Relaxed structures: amorphous SiO2/HfO2 with an oxide layer of 75% Al and 25% Ta

Each slab has the added oxide between SiO2 below and HfO2 above. Learned potentials melted, quenched and relaxed it. DFT then relaxed only its middle, for up to 12 steps.

A slab (Al6Hf24O110Si24Ta2), relaxed in r2SCAN:
166
Lattice="10.5 0 0 0 10.5 0 0 0 29" pbc="T T F"
O 3.967 4.629 5.3
O 3.258 1.998 5.536
O 1.226 3.705 5.592
O 4.621 7.228 5.633
Si 2.859 3.557 5.895
O 6.643 5.344 5.963
Si 5.016 5.669 6.047
O 9.304 4.615 6.343
O 6.356 9.007 6.298
O 9.648 1.973 6.364
O 8.404 7.239 6.401
O 3.869 9.921 6.352
O 8.76 9.915 6.525
Si 10.417 3.417 6.574
Si 4.815 8.59 6.567
Si 8.084 5.656 6.728
Si 3.644 0.997 6.782
Si 7.81 8.662 6.93
Si 8.967 0.831 7.312
O 5.014 1.647 7.371
O 2.965 3.715 7.507
O 4.716 5.544 7.625
O 2.458 1.23 7.924
O 7.546 1.38 7.871
O 0.539 3.223 8.093
O 4.599 8.04 8.097
O 2.336 6.853 8.281
O 8.011 5.58 8.357
Si 6.07 1.26 8.518
Si 2.073 2.758 8.459
Si 3.93 6.607 8.523
O 9.85 0.458 8.607
O 7.625 8.585 8.563
O 5.637 10.237 8.886
O 10.43 6.488 9.081
O 0.984 8.976 9.172
Si 1.247 7.403 9.355
Si 9.006 5.874 9.623
Si 6.591 9.197 9.673
O 5.975 2.199 9.812
Si 0.167 10.201 9.759
O 2.458 3.135 9.963
O 4.097 6.119 10.039
O 9.143 4.469 10.435
O 1.086 0.767 10.579
O 5.84 8.138 10.646
O 7.29 10.202 10.715
O 8.382 6.897 10.77
O 9.745 9.408 10.837
O 1.899 7.289 10.852
Si 3.159 6.386 11.339
Si 5.864 2.583 11.373
Si 2.998 3.532 11.444
O 9.2 1.288 11.491
O 4.609 3.599 11.504
Si 8.615 10.3 11.594
O 7.269 3.198 11.882
Si 8.706 3.956 11.931
O 2.521 5.013 11.873
Ta 0.512 1.668 12.185
Si 5.474 8.009 12.221
O 5.398 1.37 12.305
O 2.245 2.483 12.417
Si 8.331 6.826 12.385
O 4.166 7.079 12.408
O 10.026 3.285 12.593
O 8.401 5.284 12.832
O 5.177 9.403 12.899
O 6.81 7.31 13
O 8.447 9.772 13.077
O 9.519 7.549 13.206
Si 5.111 0.376 13.535
O 0.457 0.434 13.556
Al 9.89 9.464 14.025
O 3.796 0.588 14.418
O 6.354 0.603 14.567
Al 9.947 6.836 14.826
O 0.38 5.442 14.929
O 5.936 5.378 15.024
Al 6.652 6.948 15.057
O 0.374 8.356 15.088
O 9.282 0.187 15.328
O 3.255 4.77 15.281
O 5.41 8.054 15.534
O 8.339 7.224 15.574
Al 1.579 4.527 15.681
Al 0.201 1.195 15.829
Si 4.768 4.593 15.783
Ta 7.542 0.747 15.934
O 1.158 2.74 15.912
O 1.475 0.009 16.024
Al 3.154 0.422 15.968
O 5.094 3.009 16.021
O 8.324 2.47 16.098
Hf 1.36 8.548 16.958
O 3.493 9.508 16.995
O 7.372 9.671 17.061
O 4.842 5.048 17.439
Hf 4.806 7.929 17.372
O 10.056 9.392 17.439
O 3.289 1.448 17.455
O 1.515 4.786 17.526
O 10.405 6.998 17.466
O 2.954 7.111 17.464
O 6.621 1.402 17.587
O 10.262 1.452 17.579
O 6.709 7.124 17.662
Hf 8.591 7.98 17.665
O 8.488 4.914 17.861
Hf 1.483 2.769 18.034
Hf 4.968 2.811 18
Hf 8.493 2.923 18.056
O 10.31 3.539 18.934
O 3.254 3.565 18.888
O 6.628 3.606 18.868
Hf 10.287 5.55 18.905
Hf 3.156 5.59 18.889
O 5.096 9.33 18.932
O 1.592 9.41 18.885
Hf 3.322 0.004 19.03
Hf 6.78 5.603 18.989
Hf 10.242 0.009 19.08
Hf 6.801 10.473 19.096
O 8.457 9.317 19.34
O 8.477 1.396 19.526
O 4.921 6.52 19.506
O 8.548 6.674 19.526
O 1.547 1.346 19.554
O 4.963 1.333 19.554
O 1.484 6.424 19.63
O 3.249 0.147 21.206
O 6.746 0.149 21.204
O 10.244 0.147 21.201
O 3.248 5.398 21.204
O 6.742 5.398 21.206
O 10.247 5.397 21.201
O 3.25 2.675 21.397
O 6.743 2.675 21.398
O 10.248 2.672 21.396
O 3.249 7.924 21.397
O 6.745 7.926 21.396
O 10.247 7.924 21.396
Hf 1.499 1.559 21.684
Hf 4.996 1.557 21.688
Hf 8.495 1.559 21.686
Hf 1.497 6.81 21.683
Hf 4.997 6.807 21.687
Hf 8.496 6.81 21.685
Hf 3.249 4.144 22.788
Hf 6.746 4.143 22.79
Hf 10.248 4.144 22.785
Hf 3.249 9.393 22.788
Hf 6.747 9.395 22.788
Hf 10.248 9.397 22.785
O 1.493 0.19 23.158
O 5.001 0.188 23.164
O 8.499 0.189 23.16
O 1.5 2.996 23.211
O 4.995 2.994 23.219
O 8.496 2.994 23.212
O 1.494 5.438 23.154
O 4.997 5.437 23.162
O 8.498 5.435 23.155
O 1.499 8.248 23.209
O 4.998 8.245 23.215
O 8.496 8.246 23.211

A slab (Al6Hf24O110Si24Ta2), relaxed in r2SCAN:
166
Lattice="10.5 0 0 0 10.5 0 0 0 29" pbc="T T F"
O 2.502 4.258 5.116
O 5.231 5.897 5.338
O 10.445 3.09 5.535
Si 3.899 4.96 5.766
O 7.493 2.953 5.96
O 7.966 6.501 5.995
Si 1.437 3.488 6.129
O 4.702 3.563 6.093
Si 9.06 3.06 6.475
Si 6.396 6.218 6.482
O 0.376 6.528 6.508
O 3.147 6.063 6.739
O 2.119 2.193 6.793
Si 6.14 3.351 6.843
Si 9.309 6.097 6.878
O 9.16 4.525 7.119
O 5.918 7.503 7.338
O 6.425 4.864 7.42
Si 1.668 5.991 7.429
O 9.197 1.808 7.508
O 1.319 4.409 7.489
O 5.834 2.175 7.912
O 5.696 10.062 8.077
O 3.481 0.656 8.158
Si 2.323 1.757 8.346
O 9.209 6.753 8.326
Si 6.169 8.598 8.498
Si 5.029 0.92 8.577
O 7.749 8.847 8.689
O 0.892 1.212 8.867
O 1.892 6.64 8.908
Si 9.854 1.72 8.991
O 2.59 2.968 9.384
Si 8.356 7.546 9.46
O 10.264 3.173 9.731
O 5.302 8.291 9.829
O 9.167 0.587 9.909
O 7.119 6.565 10
O 5.188 1.133 10.173
Si 1.296 3.33 10.298
O 4.249 5.996 10.267
Si 2.638 6.319 10.337
Si 5.603 6.907 10.607
O 9.079 8.359 10.636
O 1.773 4.896 10.865
Si 9.607 9.894 10.97
O 0.662 9.631 11.143
O 2.316 7.368 11.459
Si 5.575 1.719 11.635
O 1.447 2.749 11.808
O 5.111 3.244 11.803
O 7.198 1.666 11.91
O 5.747 7.131 12.178
Al 0.998 8.261 12.176
O 9.008 10.355 12.418
Si 1.709 4.183 12.557
O 10.248 7.156 12.713
O 4.914 0.804 12.813
Si 8.056 0.968 13.089
O 0.343 4.659 13.161
Al 4.718 3.897 13.345
O 3.059 4.449 13.293
Si 9.931 5.923 13.672
Si 5.494 6.829 13.746
O 1.466 8.984 13.721
O 8.433 5.436 13.876
O 8.882 2.03 14.005
O 5.754 5.221 13.966
O 7.079 0.239 14.156
O 4.044 7.343 14.168
O 4.959 2.683 14.606
Al 2.99 8.621 14.592
Ta 5.308 0.661 14.723
O 6.661 7.496 14.685
O 3.858 10.059 14.954
O 0.128 6.261 15.139
Al 0.49 9.287 15.232
Al 7.386 5.01 15.265
Si 9.284 2.44 15.529
O 0.385 2.757 15.544
O 9.311 8.861 15.721
O 1.201 0.269 15.757
O 1.823 8.145 15.939
O 8.549 3.794 16.023
Si 1.286 6.624 16.157
Ta 7.557 8.178 16.226
O 6.169 9.578 16.18
Si 1.443 1.778 16.273
O 2.928 2.342 16.264
Al 4.606 3.066 16.375
O 5.903 4.518 16.426
O 2.402 5.514 16.354
O 8.27 6.279 16.382
O 9.019 1.247 16.617
O 5.473 1.456 16.597
O 0.595 6.693 17.678
Hf 9.329 5.303 17.818
O 6.592 7.257 17.793
O 1.034 1.558 17.903
O 7.838 9.281 18.018
Hf 5.792 10.429 17.998
O 4.066 3.863 18.067
O 3.937 9.228 18.142
O 0.517 4.181 18.173
Hf 9.288 0.195 18.262
Hf 5.75 5.313 18.321
O 4.055 6.418 18.278
O 0.537 9.512 18.324
Hf 2.336 5.33 18.369
O 7.65 4.441 18.495
Hf 2.419 0.048 18.692
O 4.294 1.068 18.846
O 7.188 1.184 18.82
O 9.167 6.766 19.277
Hf 0.398 7.958 19.611
O 9.486 1.565 19.688
Hf 0.595 2.782 19.669
Hf 4.089 7.872 19.67
Hf 7.433 7.931 19.66
Hf 3.934 2.727 19.779
Hf 7.739 2.857 19.753
O 2.12 6.815 19.765
O 5.826 9.278 20.012
O 2.21 1.519 20.095
O 5.778 3.727 20.087
O 2.349 4.068 20.101
O 5.871 6.629 20.061
O 9.419 4 20.23
O 9.246 9.214 20.184
O 2.338 9.263 20.203
O 0.562 2.845 21.82
O 4.059 2.845 21.82
O 7.561 2.847 21.819
O 0.563 8.095 21.822
O 4.06 8.095 21.823
O 7.564 8.096 21.822
O 0.566 0.121 22.016
O 4.065 0.121 22.016
O 7.566 0.122 22.014
O 0.567 5.372 22.017
O 4.066 5.371 22.016
O 7.567 5.374 22.014
Hf 2.316 4.257 22.306
Hf 5.816 4.258 22.304
Hf 9.316 4.259 22.304
Hf 2.315 9.507 22.308
Hf 5.815 9.509 22.305
Hf 9.315 9.508 22.306
Hf 0.566 1.594 23.404
Hf 4.066 1.594 23.405
Hf 7.566 1.594 23.403
Hf 0.568 6.843 23.407
Hf 4.068 6.842 23.407
Hf 7.567 6.843 23.406
O 2.316 0.445 23.83
O 5.817 0.446 23.829
O 9.316 0.446 23.83
O 2.312 2.887 23.779
O 5.813 2.888 23.775
O 9.313 2.888 23.776
O 2.318 5.695 23.831
O 5.818 5.696 23.83
O 9.317 5.697 23.83
O 2.313 8.136 23.782
O 5.813 8.137 23.778
O 9.316 8.138 23.78

A slab (Al6Hf24O110Si24Ta2), relaxed in r2SCAN:
166
Lattice="10.5 0 0 0 10.5 0 0 0 29" pbc="T T F"
O 4.016 4.548 5.398
O 1.372 5.433 5.517
O 9.2 5.596 5.47
O 5.059 8.904 5.479
O 6.581 5.103 5.604
O 3.246 7.139 5.577
O 7.426 7.683 5.643
O 7.062 10.428 5.716
O 5.934 2.507 5.762
O 8.515 2.015 5.865
O 2.529 9.743 5.856
O 0.161 3.307 6.038
Si 2.9 5.617 5.985
Si 5.436 4.038 6.069
Si 7.759 6.128 6.052
Si 3.629 8.592 6.149
Si 6.535 8.962 6.145
O 0.315 0.647 6.168
Si 0.003 4.905 6.191
Si 7.073 1.446 6.295
Si 9.963 1.967 6.568
Si 1.467 10.311 6.941
O 2.956 5.472 7.611
O 5.168 4.098 7.685
O 7.894 6.068 7.663
O 0.84 8.974 7.659
O 10.377 5.223 7.79
O 3.792 8.636 7.785
O 6.391 8.9 7.784
O 7.075 1.338 7.914
O 2.117 0.875 8.015
O 5.305 6.587 8.144
O 9.82 1.981 8.188
Si 4.356 5.309 8.409
O 4.625 1.343 8.493
Si 5.158 8.145 8.527
Si 9.157 5.873 8.643
Si 0.015 8.688 9.045
Si 6.081 1.83 9.118
O 9.654 7.33 9.105
O 9.485 9.936 9.072
Si 3.175 1.173 9.206
Si 9.576 1 9.44
O 6.459 3.343 9.665
O 8.645 4.918 9.871
O 4.115 5.444 9.986
O 8.219 1.405 10.149
O 2.837 2.505 10.084
O 5.116 8.024 10.146
O 3.518 10.486 10.317
O 0.965 8.635 10.354
O 0.267 1.164 10.531
Si 7.245 4.469 10.591
O 5.89 1.139 10.688
O 6.465 5.835 10.918
Si 4.981 6.532 10.905
Si 4.554 0.45 11.484
Al 7.488 1.847 11.598
Si 2.871 2.814 11.717
O 1.536 6.375 11.731
Si 1.016 7.864 11.791
O 7.421 3.61 11.992
Si 0.242 1.566 12.092
O 3.431 4.178 12.223
O 3.811 1.604 12.325
O 1.366 2.673 12.324
O 4.308 6.703 12.322
O 9.261 2.055 12.532
O 10.02 8.018 12.509
O 5.221 9.914 12.525
Al 2.864 5.75 12.712
O 1.996 8.714 12.811
O 0.515 0.312 13.042
O 6.916 1.299 13.172
O 7.66 9.246 13.414
Si 6.41 10.278 13.572
Si 1.425 9.777 13.875
Hf 8.225 2.905 14.081
Ta 9.197 8.339 14.179
O 2.369 5.69 14.378
O 2.565 10.479 14.734
O 9.762 3.983 14.83
O 9.207 6.624 14.774
O 0.288 9.1 14.875
O 7.165 4.362 15.058
O 6.005 10.347 15.129
O 8.232 1.507 15.495
Al 8.712 5.236 15.72
Al 2.874 6.016 15.934
O 8.24 8.933 16.043
O 1.022 2.262 16.132
Al 0.548 3.897 16.155
Al 6.099 5.178 16.239
Hf 2.586 1.171 16.28
O 4.212 2.247 16.276
O 4.626 6.131 16.338
Ta 7.418 0.144 16.459
O 7.484 6.222 16.639
O 2.546 7.603 16.759
O 1.95 4.827 16.994
O 9.707 4.623 17.19
O 6.046 4.076 17.629
O 6.159 9.017 17.612
O 2.772 10.252 17.748
O 6.249 1.047 17.807
Hf 4.371 7.723 17.907
Hf 7.817 7.721 17.931
O 8.614 0.24 17.994
Hf 4.832 2.475 18.109
O 9.851 8.216 18.076
Hf 1.253 7.548 18.346
O 2.777 2.446 18.49
O 5.925 6.768 18.693
O 3.15 6.527 18.963
Hf 2.437 4.554 19.128
O 0.704 5.939 19.242
O 8.252 6.117 19.237
Hf 9.625 4.628 19.255
Hf 9.797 9.954 19.324
O 0.59 0.909 19.428
Hf 6.429 5.005 19.407
Hf 5.994 10.161 19.364
Hf 2.517 0.578 19.512
O 4.588 1.099 19.706
O 4.491 3.988 19.688
O 4.459 8.904 19.681
O 0.82 3.574 19.837
O 7.907 3.599 19.8
O 1.146 8.897 19.796
O 7.815 8.997 19.794
O 2.66 4.828 21.444
O 6.162 4.83 21.444
O 9.66 4.828 21.443
O 2.659 10.081 21.456
O 6.162 10.079 21.454
O 9.658 10.08 21.459
O 2.66 2.3 21.643
O 6.158 2.301 21.644
O 9.659 2.301 21.645
O 2.66 7.554 21.648
O 6.159 7.553 21.647
O 9.66 7.553 21.649
Hf 0.91 3.415 21.925
Hf 4.409 3.414 21.927
Hf 7.908 3.415 21.926
Hf 0.91 8.668 21.941
Hf 4.41 8.666 21.938
Hf 7.91 8.667 21.939
Hf 2.659 0.831 23.038
Hf 6.159 0.829 23.037
Hf 9.658 0.833 23.039
Hf 2.659 6.076 23.03
Hf 6.159 6.076 23.03
Hf 9.659 6.075 23.03
O 0.909 4.78 23.4
O 4.411 4.78 23.401
O 7.912 4.781 23.4
O 0.91 10.034 23.415
O 4.414 10.032 23.412
O 7.907 10.034 23.415
O 0.91 1.976 23.455
O 4.408 1.974 23.458
O 7.907 1.976 23.456
O 0.91 7.22 23.459
O 4.408 7.22 23.46
O 7.907 7.221 23.459

A slab (Al6Hf24O110Si24Ta2), relaxed in r2SCAN:
166
Lattice="10.5 0 0 0 10.5 0 0 0 29" pbc="T T F"
O 6.726 3.791 5.288
O 4.233 2.712 5.358
O 1.91 1.123 5.747
O 9.252 4.657 5.784
Si 5.255 3.833 5.973
O 4.84 5.424 5.952
O 0.233 6.815 6.101
O 0.331 9.541 6.123
Si 3.357 1.663 6.274
Si 7.985 3.82 6.316
O 4.16 0.255 6.502
O 8.288 2.269 6.634
O 8.543 8.26 6.576
Si 10.364 5.351 6.739
Si 10.164 8.204 6.736
Si 1.011 0.326 6.849
O 1.026 4.237 6.882
O 6.202 9.382 6.975
O 4.175 7.852 7.108
Si 4.406 6.244 7.317
Si 4.647 9.438 7.355
O 10.489 1.35 7.554
O 2.946 2.609 7.555
O 5.408 3.419 7.569
Si 7.622 9.087 7.629
O 7.623 4.59 7.706
O 3.037 5.492 7.708
Si 8.918 1.454 7.872
Si 2.288 4.052 7.883
O 8.337 10.475 7.966
O 1.908 10.267 8.073
O 9.9 5.67 8.271
O 10.433 8.205 8.35
O 5.475 5.844 8.526
Si 6.268 4.406 8.559
O 4.267 9.809 8.896
O 7.386 8.302 9.014
O 8.599 2.178 9.27
Si 10.288 6.881 9.277
Si 2.778 10.089 9.434
O 2.024 4.035 9.508
O 6.382 3.654 9.941
O 1.245 6.512 9.895
O 2.815 0.879 10.445
O 2.308 8.833 10.355
Si 7.506 2.541 10.451
O 9.238 7.124 10.456
Si 7.684 7.646 10.468
O 6.642 1.153 10.642
Si 1.999 5.252 10.578
O 6.885 6.348 10.987
O 3.497 5.629 11.216
O 7.464 8.951 11.389
O 0.099 9.364 11.642
Si 7.202 0.011 11.672
O 7.957 3.452 11.726
O 8.687 0.698 11.841
Si 1.609 8.78 11.82
O 1.055 4.913 11.876
Si 2.35 0.954 11.99
O 0.782 1.399 12.041
Al 7.127 4.993 12.058
Si 10.135 0.26 12.338
O 1.594 7.405 12.642
Si 4.129 5.722 12.744
O 2.394 9.953 12.678
O 5.447 4.642 12.915
O 6.219 10.49 12.919
O 3.28 1.873 12.967
Si 1.369 5.866 13.159
O 4.701 7.059 13.421
O 7.987 5.686 13.506
O 2.819 5.321 13.682
O 10 0.075 13.915
O 0.196 5.813 14.262
Al 6.006 0.743 14.389
O 6.526 2.429 14.402
Si 3.414 1.754 14.586
Al 5.692 3.994 14.639
Ta 8.959 5.428 15.036
O 4.399 0.593 15.121
O 1.851 1.483 15.139
Al 0.546 0.154 15.224
O 4.055 3.125 15.197
Al 5.005 7.07 15.162
O 9.807 3.61 15.417
O 7.245 0.398 15.606
O 5.028 5.321 15.618
Hf 8.142 2.338 15.75
O 7.433 4.266 15.652
O 6.275 8.088 15.73
O 1.166 9.107 15.704
O 3.514 7.514 16.086
O 9.979 1.106 16.303
Hf 1.034 2.99 16.358
O 8.938 6.694 16.443
O 2.036 4.614 16.52
Al 6.857 9.462 16.507
Ta 2.163 8.241 17
Hf 3.926 4.319 17.138
O 2.733 2.376 17.605
O 0.865 6.853 17.601
O 8.256 9.514 17.711
O 2.848 9.938 17.707
O 8.008 2.317 17.754
O 5.722 10.01 17.81
O 5.258 2.679 17.933
O 0.206 2.64 18.149
O 4.853 5.839 18.1
Hf 9.501 7.821 18.072
Hf 4.162 0.93 18.164
O 0.239 9.555 18.193
Hf 9.529 0.838 18.341
O 7.738 7.481 19.049
O 2.783 4.521 19.163
O 2.507 7.937 19.174
Hf 6.692 2.461 19.37
Hf 6.157 6.265 19.411
Hf 6.806 9.527 19.446
Hf 1.674 2.83 19.503
Hf 1.494 6.114 19.478
Hf 1.739 9.811 19.566
O 8.007 0.717 19.701
O 2.871 0.998 19.752
O 5.467 0.868 19.897
O 10.45 7.58 19.935
O 0.299 0.882 19.975
O 6.105 4.302 19.962
O 0.363 4.45 20.011
O 5.422 8.024 20.022
O 1.442 2.626 21.611
O 6.691 2.628 21.61
O 1.439 6.116 21.612
O 6.69 6.118 21.612
O 1.437 9.617 21.608
O 6.687 9.622 21.607
O 4.164 2.619 21.811
O 9.412 2.62 21.805
O 4.162 6.116 21.811
O 9.412 6.119 21.808
O 4.159 9.614 21.805
O 9.411 9.62 21.799
Hf 0.025 0.87 22.091
Hf 5.273 0.866 22.092
Hf 0.028 4.369 22.095
Hf 5.278 4.368 22.099
Hf 0.024 7.869 22.091
Hf 5.273 7.866 22.094
Hf 2.689 2.616 23.198
Hf 7.939 2.618 23.195
Hf 2.688 6.114 23.2
Hf 7.939 6.119 23.197
Hf 2.687 9.612 23.195
Hf 7.939 9.618 23.191
O 1.391 0.87 23.564
O 3.832 0.861 23.618
O 6.642 0.872 23.564
O 9.084 0.866 23.616
O 1.395 4.369 23.573
O 3.837 4.364 23.624
O 6.645 4.372 23.574
O 9.087 4.367 23.618
O 1.391 7.866 23.567
O 3.832 7.866 23.622
O 6.643 7.873 23.566
O 9.084 7.872 23.616

A slab (Al6Hf24O110Si24Ta2), relaxed in r2SCAN:
166
Lattice="10.5 0 0 0 10.5 0 0 0 29" pbc="T T F"
O 2.177 1.953 5.056
O 4.917 3.121 5.318
O 10.025 1.533 5.474
O 7.594 2.522 5.57
O 1.139 9.95 5.576
O 7.888 10.375 5.703
Si 1.027 1.058 5.834
Si 3.613 2.255 5.829
O 4.228 0.771 6.003
Si 8.544 1.323 6.118
O 7.317 7.693 6.1
Si 6.32 3.353 6.155
O 6.665 4.953 6.162
O 0.892 7.412 6.314
O 9.104 5.886 6.435
O 3.289 8.769 6.454
Si 1.653 8.799 6.623
O 0.946 4.78 6.657
Si 7.544 6.204 6.742
Si 7.343 9.203 6.703
Si 0.102 6.146 6.964
Si 4.272 9.977 6.972
O 3.107 3.1 7.129
O 5.803 9.532 7.095
O 1.308 1.248 7.439
O 6.145 2.661 7.633
Si 2.081 4.221 7.664
O 8.712 1.345 7.763
O 3.034 5.487 8.02
O 8.376 9.32 7.983
O 1.35 9.315 8.164
O 7.179 6.339 8.321
O 3.615 0.023 8.357
O 10.498 6.438 8.544
Si 2.012 0.276 8.551
Si 8.544 0.18 8.887
O 1.532 3.669 9.097
Si 5.983 3.065 9.196
O 5.481 4.581 9.259
O 7.034 0.256 9.546
Si 6.073 6.068 9.457
Si 3.225 6.259 9.467
O 4.701 6.974 9.468
O 5.003 1.933 9.841
O 1.928 7.184 9.923
O 1.933 0.743 10.043
O 9.55 0.248 10.149
Si 0.388 6.568 10.088
O 7.285 3.057 10.2
Si 5.815 0.67 10.497
Si 1.878 4.169 10.621
O 3.215 5.097 10.605
O 9.525 7.247 10.74
O 6.955 6.261 10.785
O 0.62 5.185 10.93
O 4.841 9.944 10.878
Al 2.097 1.325 11.616
Si 8.268 6.681 11.624
Si 9.675 0.684 11.74
O 2.17 3.028 11.682
Si 7.358 2.578 11.775
O 6.412 1.242 11.905
O 8.887 2.087 11.989
O 2.743 8.796 12.099
O 0.638 0.841 12.322
Si 4.14 9.522 12.256
O 8.846 5.361 12.396
O 9.087 10.013 12.723
O 7.584 7.623 12.784
O 3.57 0.572 12.893
O 6.872 3.643 12.852
O 0.079 7.761 13.135
O 5.183 8.751 13.216
Al 1.752 8.233 13.382
O 5.491 6.025 13.507
Si 6.156 7.487 13.64
Si 9.935 9.118 13.764
Al 5.853 4.404 14.012
Ta 9.495 4.83 14.055
O 0.828 4.909 14.134
O 0.949 9.65 14.337
O 2.774 7.47 14.519
O 2.169 2.483 14.63
O 4.809 3.019 14.575
Ta 3.662 1.438 14.669
O 8.966 3.168 14.744
O 8.889 6.103 15.23
O 6.582 7.685 15.192
O 9.172 9.003 15.169
Al 1.692 3.991 15.35
O 6.499 4.494 15.713
Al 8.232 7.692 15.67
O 2.741 0.233 15.981
O 4.997 0.977 16.004
O 2.992 4.964 16.08
Al 1.143 9.988 16.065
Hf 2.911 7.006 16.325
O 0.383 3.7 16.532
O 10.387 0.677 16.634
Hf 9.207 2.351 16.561
Hf 5.627 2.837 16.639
O 7.323 1.744 17.042
O 1.569 8.491 17.032
O 3.584 2.681 17.19
O 4.659 7.047 17.337
Hf 6.97 5.61 17.424
O 8.127 7.389 17.409
O 8.562 4.477 17.651
O 1.629 6.002 17.827
Hf 3.653 0.71 17.858
O 5.392 4.404 18.033
O 5.132 9.791 18.06
Hf 3.31 4.536 18.168
Hf 0.025 4.564 18.347
O 8.582 10.02 18.378
O 1.816 0.52 18.502
O 9.452 2.311 18.641
Hf 6.758 0.315 18.669
Hf 10.405 0.426 18.779
O 5.302 1.813 18.802
O 1.692 3.496 18.832
Hf 1.576 7.735 19.134
Hf 4.96 7.957 19.172
Hf 8.527 8.084 19.276
O 6.921 6.35 19.403
O 3.201 8.809 19.421
O 3.482 6.242 19.497
O 10.249 6.314 19.455
O 10.496 8.934 19.481
O 6.763 8.959 19.705
O 3.578 3.847 20.304
O 6.989 3.73 20.421
O 10.401 3.881 20.403
O 7.121 1.186 20.543
O 0.022 1.316 20.64
O 3.407 1.414 20.648
Hf 1.803 2.832 20.831
Hf 5.224 2.75 20.771
Hf 8.705 2.812 20.842
O 1.686 7.245 21.223
O 5.188 7.244 21.218
O 8.7 7.241 21.222
Hf 3.458 5.71 21.42
Hf 6.963 5.708 21.42
Hf 10.458 5.707 21.422
O 1.707 4.722 21.919
O 5.208 4.724 21.917
O 8.707 4.718 21.927
O 1.691 9.815 21.9
O 5.196 9.817 21.888
O 8.691 9.811 21.903
Hf 3.438 0.416 22.437
Hf 6.939 0.416 22.448
Hf 10.437 0.414 22.447
O 8.698 1.748 22.62
O 1.697 1.752 22.602
O 5.195 1.752 22.604
Hf 1.694 8.147 23.029
Hf 8.697 8.144 23.03
Hf 5.194 8.152 23.023
O 3.447 6.897 23.161
O 6.948 6.899 23.158
O 10.448 6.893 23.167
O 3.45 9.338 23.74
O 6.937 9.337 23.749
O 10.443 9.334 23.748
